Relaxed structures: Pnnm FeP2(010) on Cm ScAl3N4(010) [wurtzite (11-20)]

4 cells of FeP2(010) on 1 of ScAl3N4(010), with [001] along [001]; the film is strained by +3.1% and +2.8% in the plane and −0.9% along its normal. The learned potential PET-MAD placed the film on the substrate, for up to three pairs of terminations. DFT then relaxed up to 6 Å on each side of the interface, with the rest of the substrate held and the rest of the film rigid, and the same atoms of each slab alone.

The interface (36 Al, 32 Fe, 48 N, 64 P and 12 Sc atoms), relaxed in r2SCAN+rVV10:
192
Lattice="5.592 0 0 0.0003 10.1111 0 0 0 53.76" pbc="T T F"
Sc 2.716 4.989 6.828
N 4.553 9.406 6.909
N 4.642 4.471 7.112
N 2.858 1.934 7.195
N 2.779 6.927 7.189
Al 3.014 0.13 7.279
Al 4.407 7.66 7.313
Al 4.484 2.709 7.406
N 1.727 4.414 8.523
Sc 0.026 10.06 8.504
Al 1.829 2.548 8.649
Al 5.574 5.096 8.602
Al 1.869 7.601 8.645
N 2.005 9.515 8.643
N 0.006 2.033 8.7
N 0.002 7.06 8.657
Al 2.841 0.035 10.249
N 4.776 4.523 10.246
Sc 2.772 5.04 10.181
N 4.581 9.48 10.181
N 2.82 2.008 10.254
Al 4.686 2.615 10.291
N 2.784 7.117 10.269
Al 4.636 7.603 10.274
N 0.002 2.079 11.835
Al 1.863 2.544 11.835
N 1.758 4.414 11.835
Al 0.037 5.108 11.835
N 0.039 7.068 11.835
Al 1.907 7.681 11.835
N 1.998 9.583 11.835
Sc 0.002 10.11 11.835
Al 2.833 0.052 13.436
N 2.835 2.012 13.436
Al 4.702 2.625 13.436
N 4.794 4.527 13.436
Sc 2.797 5.054 13.436
N 2.798 7.134 13.436
Al 4.659 7.6 13.436
N 4.554 9.47 13.436
N 0.002 2.079 15.036
Al 1.863 2.544 15.036
N 1.758 4.414 15.036
Al 0.037 5.108 15.036
N 0.039 7.068 15.036
Al 1.907 7.681 15.036
N 1.998 9.583 15.036
Sc 0.002 10.11 15.036
Al 2.833 0.052 16.637
N 2.835 2.012 16.637
Al 4.702 2.625 16.637
N 4.794 4.527 16.637
Sc 2.797 5.054 16.637
N 2.798 7.134 16.637
Al 4.659 7.6 16.637
N 4.554 9.47 16.637
N 0.002 2.079 18.238
Al 1.863 2.544 18.238
N 1.758 4.414 18.238
Al 0.037 5.108 18.238
N 0.039 7.068 18.238
Al 1.907 7.681 18.238
N 1.998 9.583 18.238
Sc 0.002 10.11 18.238
Al 2.832 0.058 19.83
N 2.833 2.022 19.816
Al 4.701 2.617 19.827
N 4.792 4.523 19.844
N 2.803 7.109 19.799
Al 4.65 7.603 19.828
Sc 2.788 5.031 19.876
N 4.566 9.481 19.869
N 5.589 2.041 21.425
Al 1.841 2.55 21.379
N 0.025 7.073 21.447
Al 1.893 7.668 21.353
N 1.97 9.567 21.392
N 1.752 4.418 21.509
Al 0.019 5.099 21.458
Sc 5.566 10.066 21.526
N 2.837 1.974 22.915
N 2.796 7.078 22.893
Al 2.745 0.03 23.031
Al 4.654 2.614 22.967
N 4.729 4.494 23.026
Al 4.604 7.587 23.014
N 4.465 9.442 23.144
Sc 2.733 5.03 23.211
Al 1.864 7.713 24.342
Al 1.866 2.55 24.394
N 0.047 2.001 24.532
N 1.704 9.534 24.465
N 0.077 6.951 24.593
Al 5.492 4.963 24.709
N 1.639 4.36 24.767
Sc 5.405 10.034 24.837
P 5.513 2.455 26.181
P 5.577 7.455 26.256
P 2.985 2.328 26.379
P 2.94 7.382 26.355
Fe 1.512 3.937 26.876
Fe 1.508 9.029 26.892
Fe 4.347 4.029 26.961
Fe 4.294 8.986 27.046
P 0.067 0.574 27.585
P 0.099 5.635 27.587
P 2.881 5.604 27.646
P 2.911 0.549 27.684
P 1.507 3.129 28.96
P 4.301 3.159 28.999
P 1.495 8.179 28.976
P 4.307 8.174 29.049
Fe 0.102 1.496 29.673
Fe 2.894 1.461 29.721
Fe 0.113 6.54 29.689
Fe 2.891 6.517 29.716
P 1.5 4.872 30.417
P 4.303 4.888 30.446
P 1.496 9.943 30.416
P 4.306 9.952 30.452
P 0.103 2.345 31.776
P 2.9 2.345 31.776
P 0.104 7.4 31.776
P 2.9 7.4 31.776
Fe 1.501 3.993 32.494
Fe 4.297 3.993 32.494
Fe 1.501 9.049 32.494
Fe 4.297 9.049 32.494
P 0.105 0.59 33.214
P 2.901 0.59 33.214
P 0.105 5.645 33.214
P 2.901 5.645 33.214
P 1.503 3.116 34.557
P 4.299 3.116 34.557
P 1.503 8.172 34.557
P 4.299 8.172 34.557
Fe 0.106 1.468 35.279
Fe 2.902 1.468 35.279
Fe 0.106 6.524 35.279
Fe 2.902 6.524 35.279
P 1.502 4.871 35.996
P 4.298 4.871 35.996
P 1.502 9.927 35.996
P 4.298 9.927 35.996
P 0.103 2.345 37.346
P 2.9 2.345 37.346
P 0.104 7.4 37.346
P 2.9 7.4 37.346
Fe 1.501 3.993 38.064
Fe 4.297 3.993 38.064
Fe 1.501 9.049 38.064
Fe 4.297 9.049 38.064
P 0.105 0.59 38.783
P 2.901 0.59 38.783
P 0.105 5.645 38.783
P 2.901 5.645 38.783
P 1.503 3.116 40.127
P 4.299 3.116 40.127
P 1.503 8.172 40.127
P 4.299 8.172 40.127
Fe 0.106 1.468 40.849
Fe 2.902 1.468 40.849
Fe 0.106 6.524 40.849
Fe 2.902 6.524 40.849
P 1.502 4.871 41.566
P 4.298 4.871 41.566
P 1.502 9.927 41.566
P 4.298 9.927 41.566
P 0.104 2.359 42.899
P 2.9 2.359 42.899
P 0.104 7.415 42.899
P 2.9 7.415 42.899
Fe 1.5 3.994 43.618
Fe 4.296 3.994 43.618
Fe 1.501 9.049 43.618
Fe 4.297 9.049 43.618
P 0.103 0.584 44.298
P 2.899 0.584 44.298
P 0.103 5.639 44.298
P 2.899 5.639 44.298
P 1.5 3.052 45.691
P 4.296 3.052 45.691
P 1.5 8.107 45.691
P 4.296 8.107 45.691
Fe 0.105 1.376 46.282
Fe 2.901 1.376 46.282
Fe 0.105 6.432 46.282
Fe 2.901 6.432 46.282
P 1.496 4.877 47.012
P 4.292 4.877 47.012
P 1.496 9.933 47.012
P 4.292 9.933 47.012

The strained slab of Pnnm FeP2(010) alone (32 Fe and 64 P atoms), relaxed in r2SCAN+rVV10:
96
Lattice="5.592 0 0 0.0003 10.1111 0 0 0 34.56" pbc="T T F"
P 0.111 2.438 6.777
P 2.907 2.438 6.778
P 0.113 7.494 6.777
P 2.909 7.494 6.778
Fe 1.509 3.991 7.643
Fe 4.305 3.991 7.643
Fe 1.511 9.046 7.643
Fe 4.307 9.046 7.643
P 0.113 0.662 8.198
P 2.909 0.662 8.198
P 0.112 5.718 8.198
P 2.907 5.718 8.198
P 1.509 3.165 9.603
P 4.305 3.165 9.603
P 1.511 8.22 9.603
P 4.307 8.22 9.603
Fe 0.111 1.518 10.313
Fe 2.907 1.518 10.312
Fe 0.113 6.573 10.313
Fe 2.909 6.573 10.312
P 1.511 4.927 11.032
P 4.307 4.927 11.032
P 1.51 9.983 11.032
P 4.305 9.983 11.032
P 0.112 2.379 12.385
P 2.908 2.379 12.385
P 0.112 7.435 12.385
P 2.908 7.435 12.385
Fe 1.51 4.028 13.103
Fe 4.306 4.028 13.103
Fe 1.51 9.084 13.103
Fe 4.306 9.084 13.103
P 0.114 0.624 13.823
P 2.91 0.624 13.823
P 0.114 5.68 13.823
P 2.91 5.68 13.823
P 1.511 3.151 15.166
P 4.308 3.151 15.166
P 1.512 8.207 15.166
P 4.308 8.207 15.166
Fe 0.115 1.502 15.888
Fe 2.911 1.502 15.888
Fe 0.115 6.558 15.888
Fe 2.911 6.558 15.888
P 1.511 4.906 16.605
P 4.307 4.906 16.605
P 1.511 9.961 16.605
P 4.307 9.961 16.605
P 0.112 2.379 17.955
P 2.908 2.379 17.955
P 0.112 7.435 17.955
P 2.908 7.435 17.955
Fe 1.51 4.028 18.673
Fe 4.306 4.028 18.673
Fe 1.51 9.084 18.673
Fe 4.306 9.084 18.673
P 0.114 0.624 19.393
P 2.91 0.624 19.393
P 0.114 5.68 19.393
P 2.91 5.68 19.393
P 1.511 3.151 20.736
P 4.308 3.151 20.736
P 1.512 8.207 20.736
P 4.308 8.207 20.736
Fe 0.115 1.502 21.458
Fe 2.911 1.502 21.458
Fe 0.115 6.558 21.458
Fe 2.911 6.558 21.458
P 1.511 4.906 22.175
P 4.307 4.906 22.175
P 1.511 9.961 22.175
P 4.307 9.961 22.175
P 0.112 2.394 23.509
P 2.908 2.394 23.509
P 0.113 7.449 23.509
P 2.909 7.449 23.509
Fe 1.509 4.028 24.227
Fe 4.305 4.028 24.227
Fe 1.509 9.084 24.227
Fe 4.305 9.084 24.227
P 0.112 0.619 24.908
P 2.907 0.619 24.908
P 0.112 5.674 24.908
P 2.908 5.674 24.908
P 1.509 3.086 26.3
P 4.305 3.086 26.3
P 1.509 8.142 26.3
P 4.305 8.142 26.3
Fe 0.113 1.411 26.891
Fe 2.909 1.411 26.891
Fe 0.114 6.466 26.891
Fe 2.91 6.466 26.891
P 1.504 4.912 27.622
P 4.3 4.912 27.622
P 1.505 9.967 27.622
P 4.301 9.967 27.622
